Relaxed structures from a DFT study of B on C's site at the C core of the Frank partial of vacancy type in SiC (P63mc)

They can include metastable forms and reference structures, such as a clean host or a free molecule. Learned potentials proposed many of the starting structures, and made any amorphous part.

The defect in the dipole's cell (BC359Si360, net moment 1 μB), relaxed in r2SCAN:
720
Lattice="15.9459 -19.0004 0.0069 16.0182 19.0004 0.1043 0 0 12.3107" pbc="T T T"
Si 19.472 -8.434 0.049
C 21.251 -8.995 0.052
C 14.195 -6.488 0.05
C 19.48 -6.546 0.072
Si 15.981 -5.93 0.069
Si 21.235 -5.866 0.075
C 16.03 -4.059 0.105
C 21.252 -4 0.095
C 10.712 -3.723 0.061
Si 17.794 -3.438 0.111
Si 12.549 -3.336 0.101
C 9.006 2.903 0.109
Si 10.745 3.763 0.149
Si 21.25 3.989 0.147
C 10.695 5.617 0.114
Si 7.117 5.752 0.066
C 16.013 5.931 0.123
C 21.277 5.85 0.106
Si 12.462 6.381 0.118
Si 17.772 6.571 0.115
C 7.126 7.658 0.064
C 12.47 8.258 0.096
C 17.769 8.463 0.09
Si 10.661 8.684 0.086
Si 15.993 9.079 0.091
C 10.663 10.565 0.065
C 17.873 -1.565 0.151
C 12.694 -1.51 0.179
Si 10.984 -0.866 0.239
Si 16.133 -0.935 0.161
Si 21.358 -0.914 0.152
C 16.129 0.93 0.193
Si 14.394 1.551 0.206
Si 19.541 1.551 0.223
C 14.297 3.412 0.162
C 19.494 3.421 0.156
Si 16.035 4.057 0.153
C 11.066 0.925 0.281
C 21.277 0.915 0.305
Si 9.256 1.079 0.391
Si 6.381 0.233 1.244
C 4.496 -0.36 1.349
C 25.258 0.46 1.344
C 7.995 -3.329 1.415
C 2.624 -2.904 1.444
Si 4.455 -2.312 1.422
Si 0.788 0.323 1.425
C 16.783 -16.754 1.469
C 18.618 -14.201 1.52
C 13.233 -14.038 1.499
Si 15.032 -13.489 1.512
Si 20.407 -13.518 1.548
C 15.042 -11.571 1.542
C 9.731 -11.099 1.517
Si 13.286 -10.823 1.536
C 7.944 -8.39 1.501
Si 11.514 -8.149 1.539
C 6.159 -5.682 1.478
Si 7.965 -5.231 1.465
Si 24.227 -1.104 1.539
C 30.891 -0.307 1.536
Si 27.185 0.531 1.477
C 6.359 2.29 1.484
Si 2.666 2.876 1.47
C 20.401 -11.588 1.574
Si 18.607 -10.996 1.562
C 18.597 -9.096 1.581
C 13.266 -8.931 1.554
C 23.924 -8.745 1.601
Si 16.829 -8.457 1.577
Si 22.117 -8.305 1.596
C 16.843 -6.568 1.604
C 22.116 -6.437 1.611
C 11.519 -6.269 1.557
Si 18.609 -5.937 1.614
Si 13.337 -5.832 1.592
Si 23.864 -5.711 1.601
C 18.646 -4.064 1.643
C 13.395 -3.982 1.638
C 23.843 -3.891 1.598
Si 15.18 -3.418 1.65
Si 20.396 -3.405 1.643
Si 9.827 -3.045 1.606
Si 25.496 -2.977 1.592
C 29.108 -2.933 1.566
C 27.365 2.52 1.561
Si 29.187 3.026 1.574
Si 8.047 3.32 1.63
Si 23.878 3.8 1.576
C 8.03 5.229 1.617
C 23.933 5.646 1.587
Si 25.754 6.003 1.6
Si 9.779 6.105 1.645
Si 20.416 6.508 1.643
C 9.797 7.987 1.628
Si 7.981 8.377 1.605
C 15.125 8.424 1.634
C 20.418 8.389 1.621
Si 23.994 8.722 1.608
Si 13.331 8.944 1.631
Si 18.655 9.076 1.625
C 13.32 10.843 1.608
C 18.64 10.973 1.606
Si 11.511 11.3 1.602
Si 22.2 11.411 1.602
Si 16.857 11.632 1.604
C 11.495 13.215 1.589
C 16.838 13.555 1.582
Si 13.216 14.088 1.58
Si 18.636 14.171 1.577
Si 14.97 16.754 1.554
C 15.275 -1.553 1.698
C 20.491 -1.544 1.684
Si 13.546 -0.916 1.722
Si 18.731 -0.937 1.694
Si 16.961 1.562 1.732
C 11.683 3.33 1.703
C 16.898 3.439 1.696
C 22.093 3.359 1.69
Si 13.415 3.994 1.695
Si 18.643 4.055 1.691
C 13.375 5.845 1.662
C 18.642 5.931 1.658
Si 15.128 6.538 1.658
C 9.96 -1.233 1.765
C 13.571 0.928 1.755
C 18.698 0.927 1.752
Si 11.834 1.516 1.8
Si 22.168 1.514 1.883
B 8.7 -0.203 2.056
C 7.213 -0.606 2.683
Si 24.478 1.275 2.83
Si 7.154 -2.535 2.913
Si 3.565 0.302 2.918
C 14.04 -16.692 3.003
Si 15.873 -16.099 3.013
C 15.914 -14.173 3.047
Si 12.382 -13.298 3.043
Si 8.845 -7.853 3.041
C 8.83 -5.956 3.021
Si 5.302 -4.961 3.009
C 5.327 -3.031 2.972
C 1.716 -0.327 2.955
C 28.058 -0.27 3.039
C 3.589 2.235 3
Si 5.407 2.91 3.027
Si 17.713 -13.557 3.062
C 17.717 -11.637 3.093
C 12.384 -11.384 3.07
Si 15.942 -10.97 3.087
Si 21.263 -10.884 3.122
Si 10.637 -10.57 3.06
C 15.935 -9.074 3.109
C 21.251 -8.996 3.13
C 10.6 -8.679 3.071
Si 14.177 -8.366 3.101
Si 19.472 -8.434 3.127
Si 24.798 -8.04 3.141
C 14.195 -6.488 3.128
C 19.48 -6.546 3.15
C 24.799 -6.169 3.139
Si 15.981 -5.929 3.146
Si 10.66 -5.581 3.099
Si 26.52 -5.268 3.134
Si 22.99 -3.317 3.136
C 26.492 -3.338 3.128
Si 28.157 -2.333 3.1
C 23.155 -1.421 3.111
Si 29.959 0.355 3.072
C 24.698 3.093 3.093
Si 26.544 3.325 3.11
C 5.384 4.873 3.08
C 26.602 5.247 3.134
Si 7.117 5.752 3.144
Si 23.075 6.329 3.138
C 7.126 7.658 3.142
C 23.077 8.203 3.146
C 10.663 10.565 3.143
C 21.302 10.843 3.144
C 15.974 10.981 3.147
Si 14.174 11.553 3.143
Si 19.534 11.581 3.142
C 14.146 13.494 3.123
C 19.52 13.497 3.12
Si 15.927 14.187 3.118
C 15.9 16.116 3.096
Si 17.724 16.748 3.085
Si 21.235 -5.866 3.153
C 16.029 -4.059 3.182
C 21.252 -3.999 3.173
C 10.708 -3.723 3.152
Si 17.793 -3.438 3.188
Si 12.543 -3.335 3.181
C 17.872 -1.564 3.228
Si 16.131 -0.935 3.238
Si 21.358 -0.914 3.229
C 8.998 2.913 3.206
C 14.296 3.411 3.239
C 19.494 3.421 3.234
Si 10.743 3.765 3.231
Si 21.25 3.989 3.224
Si 16.035 4.057 3.231
C 10.694 5.618 3.194
C 16.012 5.93 3.201
C 21.277 5.85 3.184
Si 12.462 6.381 3.196
Si 17.772 6.571 3.193
C 12.47 8.258 3.174
C 17.769 8.463 3.169
Si 10.66 8.684 3.164
Si 21.321 8.954 3.156
Si 15.992 9.078 3.169
C 12.673 -1.506 3.26
Si 10.951 -0.864 3.29
C 16.127 0.93 3.271
Si 14.391 1.551 3.283
Si 19.541 1.551 3.301
C 11.036 0.925 3.357
C 21.277 0.915 3.383
Si 9.219 1.092 3.488
Si 6.324 0.209 4.298
C 4.478 -0.366 4.434
C 25.258 0.46 4.421
C 16.782 -16.754 4.546
Si 7.968 -5.231 4.542
C 7.993 -3.328 4.489
C 2.62 -2.907 4.524
Si 4.448 -2.318 4.498
Si 0.787 0.323 4.503
Si 2.665 2.876 4.547
C 18.618 -14.201 4.598
C 13.233 -14.038 4.577
Si 15.031 -13.489 4.59
Si 20.406 -13.518 4.626
C 15.042 -11.571 4.62
C 9.731 -11.099 4.595
Si 18.607 -10.996 4.639
Si 13.286 -10.823 4.613
C 13.266 -8.931 4.632
C 7.944 -8.389 4.58
Si 11.514 -8.15 4.617
C 11.52 -6.269 4.637
C 6.161 -5.68 4.555
C 29.108 -2.933 4.644
Si 24.228 -1.104 4.617
C 30.891 -0.307 4.614
Si 27.185 0.531 4.555
C 6.35 2.282 4.555
C 27.365 2.52 4.639
Si 14.97 16.754 4.632
C 20.401 -11.588 4.652
C 18.597 -9.096 4.659
C 23.924 -8.746 4.679
Si 16.829 -8.457 4.655
Si 22.117 -8.305 4.674
C 16.843 -6.567 4.681
C 22.117 -6.437 4.688
Si 18.609 -5.937 4.692
Si 13.338 -5.831 4.669
Si 23.864 -5.711 4.678
C 18.646 -4.064 4.72
C 13.396 -3.981 4.715
C 23.843 -3.891 4.676
Si 15.18 -3.417 4.727
Si 20.396 -3.405 4.72
Si 9.812 -3.014 4.686
Si 25.496 -2.977 4.67
Si 29.187 3.026 4.652
Si 8.035 3.324 4.716
Si 23.878 3.8 4.654
C 8.026 5.23 4.7
C 23.933 5.646 4.665
C 13.374 5.843 4.74
C 18.642 5.931 4.736
Si 25.754 6.003 4.678
Si 9.778 6.103 4.725
Si 15.128 6.537 4.736
Si 20.416 6.508 4.721
C 9.797 7.985 4.706
Si 7.981 8.377 4.684
C 15.124 8.423 4.712
C 20.418 8.389 4.7
Si 23.994 8.722 4.686
Si 13.33 8.943 4.709
Si 18.655 9.076 4.704
C 13.319 10.842 4.686
C 18.64 10.973 4.685
Si 11.51 11.299 4.68
Si 22.2 11.412 4.681
Si 16.857 11.632 4.682
C 11.495 13.214 4.667
C 16.837 13.554 4.661
Si 13.216 14.088 4.658
Si 18.634 14.169 4.654
C 15.272 -1.553 4.773
C 20.49 -1.544 4.762
Si 13.542 -0.916 4.795
Si 18.731 -0.937 4.771
C 13.565 0.927 4.83
C 18.698 0.927 4.83
Si 16.96 1.562 4.809
C 11.682 3.324 4.781
C 16.898 3.439 4.773
C 22.094 3.359 4.767
Si 13.414 3.991 4.773
Si 18.643 4.055 4.768
C 9.94 -1.176 4.877
Si 11.826 1.509 4.879
Si 22.168 1.514 4.96
C 8.768 -0.082 5.146
C 7.297 -0.561 5.679
Si 24.479 1.274 5.908
C 5.343 -3.006 6.048
Si 7.18 -2.517 5.981
C 1.713 -0.326 6.034
Si 3.558 0.302 5.999
C 14.04 -16.692 6.081
Si 15.873 -16.099 6.091
C 15.913 -14.173 6.124
Si 17.713 -13.557 6.14
Si 12.382 -13.298 6.121
C 12.384 -11.384 6.148
Si 10.637 -10.57 6.138
C 10.6 -8.679 6.149
Si 8.846 -7.851 6.118
C 8.832 -5.952 6.098
Si 5.311 -4.951 6.086
C 28.058 -0.27 6.117
Si 29.959 0.355 6.15
C 3.586 2.235 6.078
Si 5.404 2.907 6.103
C 17.717 -11.637 6.171
Si 15.942 -10.97 6.164
Si 21.263 -10.883 6.2
C 15.935 -9.074 6.186
C 21.251 -8.995 6.207
Si 14.178 -8.366 6.178
Si 19.472 -8.434 6.204
Si 24.798 -8.04 6.219
C 14.195 -6.488 6.205
C 19.48 -6.546 6.227
C 24.799 -6.169 6.216
Si 15.981 -5.929 6.223
Si 21.235 -5.866 6.23
Si 10.66 -5.572 6.173
Si 26.52 -5.268 6.212
C 10.707 -3.706 6.223
Si 22.99 -3.317 6.214
C 26.492 -3.338 6.206
Si 28.157 -2.333 6.178
C 23.155 -1.421 6.188
C 24.698 3.092 6.171
Si 26.544 3.325 6.188
C 5.383 4.871 6.158
C 26.602 5.247 6.212
Si 7.115 5.753 6.224
Si 23.075 6.329 6.216
C 7.125 7.658 6.222
C 23.077 8.203 6.223
C 17.769 8.463 6.247
Si 10.66 8.684 6.242
Si 21.321 8.955 6.234
Si 15.992 9.078 6.247
C 10.663 10.564 6.221
C 21.303 10.845 6.222
C 15.974 10.981 6.225
Si 14.174 11.553 6.22
Si 19.537 11.585 6.219
C 14.146 13.494 6.201
C 19.526 13.505 6.198
Si 15.926 14.187 6.196
C 15.9 16.116 6.174
Si 17.723 16.748 6.163
C 16.03 -4.059 6.26
C 21.252 -4 6.25
Si 17.793 -3.438 6.266
Si 12.547 -3.335 6.258
C 17.871 -1.564 6.305
C 12.689 -1.509 6.34
Si 16.13 -0.935 6.314
Si 21.358 -0.914 6.307
C 16.125 0.93 6.347
C 8.99 2.87 6.276
C 14.296 3.41 6.317
C 19.494 3.421 6.311
Si 10.736 3.75 6.308
Si 21.25 3.99 6.302
Si 16.035 4.057 6.308
C 10.69 5.607 6.271
C 16.012 5.93 6.279
C 21.277 5.85 6.262
Si 12.46 6.377 6.274
Si 17.772 6.571 6.271
C 12.469 8.255 6.252
Si 10.978 -0.868 6.387
C 11.045 0.921 6.446
Si 14.389 1.55 6.36
Si 19.542 1.551 6.378
C 21.278 0.916 6.46
Si 9.227 1.032 6.562
Si 6.349 0.237 7.381
C 4.491 -0.357 7.503
C 25.258 0.46 7.5
C 16.782 -16.754 7.625
C 6.164 -5.675 7.633
Si 7.97 -5.226 7.619
C 7.998 -3.318 7.565
C 2.626 -2.902 7.6
Si 4.456 -2.307 7.575
Si 0.786 0.323 7.581
Si 27.185 0.531 7.633
C 6.349 2.287 7.635
Si 2.664 2.877 7.625
C 18.617 -14.201 7.675
C 13.233 -14.038 7.655
Si 15.032 -13.489 7.668
Si 20.405 -13.519 7.703
C 15.042 -11.57 7.697
C 20.4 -11.588 7.73
C 9.731 -11.1 7.673
Si 18.607 -10.997 7.717
Si 13.286 -10.822 7.691
C 18.597 -9.097 7.736
C 13.265 -8.93 7.71
Si 16.829 -8.457 7.732
C 7.944 -8.388 7.657
Si 11.513 -8.147 7.694
C 11.519 -6.264 7.712
Si 13.339 -5.831 7.747
Si 25.496 -2.977 7.748
C 29.108 -2.933 7.721
Si 24.227 -1.104 7.694
C 30.89 -0.306 7.692
C 27.365 2.52 7.716
Si 29.187 3.026 7.729
Si 23.878 3.8 7.731
C 23.933 5.646 7.743
C 11.495 13.214 7.744
C 16.84 13.556 7.738
Si 13.216 14.088 7.736
Si 18.638 14.173 7.732
Si 14.97 16.754 7.71
C 23.924 -8.746 7.756
Si 22.117 -8.305 7.752
C 16.843 -6.567 7.759
C 22.117 -6.437 7.766
Si 18.609 -5.937 7.769
Si 23.864 -5.711 7.756
C 18.646 -4.064 7.798
C 13.397 -3.982 7.793
C 23.843 -3.891 7.753
Si 15.182 -3.418 7.804
Si 20.396 -3.405 7.798
Si 9.817 -3.01 7.766
C 20.491 -1.544 7.839
Si 18.731 -0.937 7.848
Si 8.039 3.311 7.789
C 16.898 3.438 7.85
C 22.093 3.359 7.845
Si 18.644 4.055 7.846
C 8.029 5.221 7.774
C 13.374 5.842 7.818
C 18.642 5.931 7.813
Si 25.754 6.003 7.756
Si 9.778 6.1 7.801
Si 15.127 6.537 7.813
Si 20.416 6.508 7.798
C 9.797 7.983 7.783
Si 7.981 8.377 7.761
C 15.124 8.423 7.79
C 20.418 8.39 7.777
Si 23.994 8.723 7.763
Si 13.33 8.942 7.786
Si 18.656 9.077 7.781
C 13.319 10.842 7.763
C 18.641 10.976 7.762
Si 11.51 11.299 7.757
Si 22.202 11.414 7.758
Si 16.858 11.633 7.759
C 15.277 -1.553 7.852
Si 13.55 -0.915 7.877
C 13.57 0.927 7.91
C 18.698 0.927 7.906
Si 16.961 1.562 7.885
C 11.682 3.323 7.859
Si 13.414 3.991 7.85
C 9.95 -1.176 7.961
Si 11.832 1.509 7.96
Si 22.168 1.514 8.038
C 8.768 -0.07 8.212
C 7.287 -0.559 8.761
Si 24.478 1.275 8.985
C 5.345 -3.003 9.125
Si 7.181 -2.512 9.058
C 1.717 -0.325 9.11
Si 3.565 0.305 9.076
C 14.04 -16.692 9.159
Si 15.873 -16.098 9.169
C 15.913 -14.173 9.202
Si 17.713 -13.557 9.218
Si 12.382 -13.298 9.198
C 17.717 -11.637 9.249
C 12.384 -11.384 9.225
Si 15.942 -10.97 9.242
Si 10.637 -10.57 9.215
C 10.6 -8.679 9.225
Si 8.847 -7.85 9.196
C 8.833 -5.95 9.175
Si 5.312 -4.948 9.164
C 28.058 -0.27 9.194
Si 29.959 0.355 9.228
C 3.587 2.237 9.156
Si 5.405 2.909 9.185
C 24.698 3.092 9.248
C 5.383 4.872 9.235
Si 17.727 16.75 9.241
Si 21.263 -10.884 9.277
C 15.935 -9.074 9.264
C 21.251 -8.996 9.285
Si 14.178 -8.366 9.256
Si 19.472 -8.434 9.282
Si 24.798 -8.04 9.296
C 14.196 -6.488 9.282
C 19.48 -6.546 9.305
C 24.799 -6.169 9.294
Si 15.981 -5.93 9.301
Si 21.235 -5.866 9.308
Si 10.661 -5.571 9.251
Si 26.52 -5.268 9.29
C 16.031 -4.059 9.337
C 21.252 -3.999 9.328
C 10.709 -3.705 9.302
Si 17.794 -3.438 9.343
Si 12.549 -3.335 9.337
Si 22.99 -3.317 9.292
C 26.492 -3.338 9.283
Si 28.157 -2.333 9.255
C 23.155 -1.421 9.266
Si 26.544 3.325 9.266
C 26.602 5.247 9.29
C 10.691 5.608 9.348
Si 7.116 5.752 9.298
C 21.277 5.85 9.339
Si 23.075 6.329 9.294
Si 17.772 6.571 9.348
C 7.126 7.658 9.297
C 23.077 8.203 9.301
C 12.469 8.255 9.33
C 17.769 8.463 9.324
Si 10.66 8.684 9.319
Si 21.322 8.956 9.311
Si 15.992 9.079 9.324
C 10.663 10.564 9.298
C 21.303 10.846 9.299
C 15.974 10.982 9.302
Si 14.174 11.553 9.298
Si 19.538 11.586 9.297
C 14.146 13.495 9.278
C 19.528 13.507 9.275
Si 15.928 14.188 9.273
C 15.902 16.117 9.251
C 17.874 -1.565 9.383
C 12.692 -1.509 9.419
Si 16.135 -0.935 9.393
Si 21.358 -0.914 9.384
C 16.13 0.93 9.424
Si 14.396 1.551 9.437
C 8.993 2.869 9.353
C 14.298 3.411 9.393
C 19.494 3.421 9.389
Si 10.739 3.75 9.386
Si 21.25 3.989 9.38
Si 16.036 4.057 9.385
C 16.013 5.93 9.356
Si 12.46 6.377 9.352
Si 10.982 -0.867 9.472
C 11.048 0.922 9.526
C 21.277 0.915 9.538
Si 19.541 1.55 9.455
Si 9.23 1.031 9.637
Si 6.354 0.23 10.464
C 7.999 -3.32 10.642
C 4.493 -0.358 10.581
C 25.258 0.46 10.577
C 16.783 -16.754 10.702
C 13.233 -14.038 10.732
Si 15.031 -13.489 10.745
C 7.944 -8.388 10.734
C 6.164 -5.676 10.71
Si 7.97 -5.226 10.697
C 2.627 -2.902 10.678
Si 4.457 -2.307 10.654
Si 0.789 0.323 10.659
Si 27.185 0.531 10.71
C 6.354 2.288 10.715
Si 2.666 2.877 10.704
C 18.618 -14.201 10.753
Si 20.407 -13.518 10.782
C 15.042 -11.57 10.775
C 20.401 -11.588 10.807
C 9.731 -11.099 10.75
Si 18.607 -10.997 10.795
Si 13.286 -10.823 10.768
C 18.597 -9.097 10.814
C 13.266 -8.931 10.787
C 23.924 -8.745 10.834
Si 16.829 -8.457 10.81
Si 22.117 -8.305 10.829
Si 11.514 -8.149 10.77
C 16.843 -6.567 10.837
C 22.116 -6.437 10.844
C 11.52 -6.27 10.787
Si 18.609 -5.937 10.847
Si 13.339 -5.832 10.824
Si 23.864 -5.711 10.834
C 23.843 -3.891 10.831
Si 9.816 -3.011 10.846
Si 25.496 -2.977 10.825
C 29.108 -2.933 10.799
Si 24.227 -1.104 10.772
C 30.892 -0.306 10.77
C 27.365 2.52 10.794
Si 29.187 3.026 10.807
Si 23.878 3.8 10.809
C 8.028 5.228 10.848
C 23.933 5.646 10.82
Si 25.754 6.003 10.833
Si 7.981 8.377 10.838
Si 23.994 8.723 10.841
C 13.319 10.843 10.84
C 18.641 10.976 10.839
Si 11.511 11.3 10.834
Si 22.202 11.414 10.835
Si 16.858 11.633 10.837
C 11.495 13.215 10.822
C 16.84 13.556 10.816
Si 13.216 14.088 10.813
Si 18.638 14.173 10.81
Si 14.97 16.755 10.787
C 18.646 -4.064 10.876
C 13.399 -3.983 10.87
Si 15.183 -3.418 10.882
Si 20.396 -3.405 10.876
C 15.281 -1.554 10.929
C 20.491 -1.544 10.917
Si 18.732 -0.938 10.927
Si 8.042 3.321 10.862
C 11.687 3.327 10.935
C 16.898 3.438 10.928
C 22.093 3.359 10.923
Si 13.417 3.993 10.927
Si 18.643 4.055 10.924
C 13.375 5.844 10.895
C 18.642 5.931 10.891
Si 9.779 6.103 10.878
Si 15.129 6.538 10.891
Si 20.416 6.508 10.876
C 9.797 7.985 10.86
C 15.124 8.424 10.867
C 20.418 8.39 10.854
Si 13.331 8.943 10.864
Si 18.656 9.077 10.858
C 9.944 -1.175 11.041
Si 13.555 -0.915 10.955
C 13.579 0.928 10.984
C 18.698 0.927 10.985
Si 11.844 1.513 11.034
Si 16.961 1.562 10.964
Si 22.168 1.514 11.115
C 8.766 -0.075 11.297
C 7.287 -0.569 11.845
Si 7.18 -2.518 12.139
Si 24.479 1.274 12.064
C 14.041 -16.692 12.237
Si 15.874 -16.099 12.246
Si 5.311 -4.951 12.242
C 5.344 -3.007 12.204
C 1.719 -0.325 12.188
Si 3.57 0.304 12.156
C 3.59 2.236 12.235
C 15.914 -14.173 12.28
Si 17.713 -13.557 12.296
Si 12.382 -13.298 12.276
C 17.717 -11.637 12.326
C 12.384 -11.384 12.303
Si 15.942 -10.97 12.32
Si 10.637 -10.57 12.292
C 15.935 -9.074 12.341
C 10.6 -8.679 12.303
Si 14.177 -8.366 12.334
Si 8.846 -7.852 12.273
C 8.831 -5.954 12.253
Si 10.662 -5.581 12.325
Si 28.157 -2.333 12.333
C 23.155 -1.421 12.344
C 28.058 -0.27 12.272
Si 29.96 0.355 12.305
Si 5.409 2.907 12.263
C 24.698 3.092 12.326
Si 26.543 3.325 12.343
C 5.385 4.872 12.314
C 15.901 16.117 12.329
Si 17.726 16.75 12.318
Si 21.263 -10.883 12.355
Si 24.798 -8.04 12.374
C 24.799 -6.169 12.372
Si 26.52 -5.268 12.367
Si 22.99 -3.317 12.369
C 26.492 -3.338 12.361
C 26.602 5.247 12.367
Si 23.075 6.329 12.371
C 23.077 8.203 12.378
Si 21.321 8.955 12.388
C 21.303 10.844 12.376
C 15.974 10.982 12.379
Si 14.174 11.553 12.375
Si 19.537 11.585 12.374
C 14.146 13.495 12.355
C 19.526 13.505 12.353
Si 15.927 14.188 12.351
